Relaxed surfaces of YGe (Cmcm)

Miller indices refer to the conventional cell with roughly a = 4.3 Å, b = 10.7 Å, c = 3.9 Å. A slab's termination, or an adsorbate's site, needn't be the most stable one. Unless it was free, the lattice is the bulk crystal's, which may come from another functional.

A (010) slab (4 Ge and 4 Y atoms), relaxed in RPBE:
8
Lattice="4.0032 0 0 0 4.3281 0 0 0 23.7269" pbc="T T F"
Y 1.001 0 7.758
Ge 3.002 2.164 8.134
Ge 1.001 2.164 10.073
Y 3.002 0 10.642
Y 1.001 2.164 13.085
Ge 3.002 0 13.654
Ge 1.001 0 15.592
Y 3.002 2.164 15.969

A (010) slab with H added as an adsorbate (16 Ge, 1 H and 16 Y atoms), relaxed in RPBE with the first 16 atoms held:
33
Lattice="0 8.6562 0 -8.0064 -4.3281 0 0 0 23.7269" pbc="T T F"
Y -7.006 0 6.508
Y -3.002 0 6.508
Y -7.006 4.328 6.508
Y -3.002 4.328 6.508
Ge -5.004 -2.164 6.884
Ge -5.004 2.164 6.884
Ge -1.001 2.164 6.884
Ge -1.001 6.492 6.884
Ge -7.006 -2.164 8.823
Ge -7.006 2.164 8.823
Ge -3.002 2.164 8.823
Ge -3.002 6.492 8.823
Y -5.004 0 9.392
Y -1.001 0 9.392
Y -5.004 4.328 9.392
Y -1.001 4.328 9.392
Y -7.006 -2.164 11.78
Y -7.006 2.164 11.83
Y -3.036 2.164 11.853
Y -2.969 6.492 11.853
Ge -4.998 -0.012 12.402
Ge -1.007 0.012 12.402
Ge -4.998 4.34 12.402
Ge -1.007 4.316 12.402
Ge -7.006 -0.071 14.196
Ge -7.006 4.399 14.196
Ge -3.003 0 14.396
Ge -3.003 4.328 14.396
Y -4.985 -2.164 14.707
Y -1.021 2.164 14.708
Y -5.196 2.164 14.859
Y -0.81 6.492 14.859
H -7.006 2.164 16.188
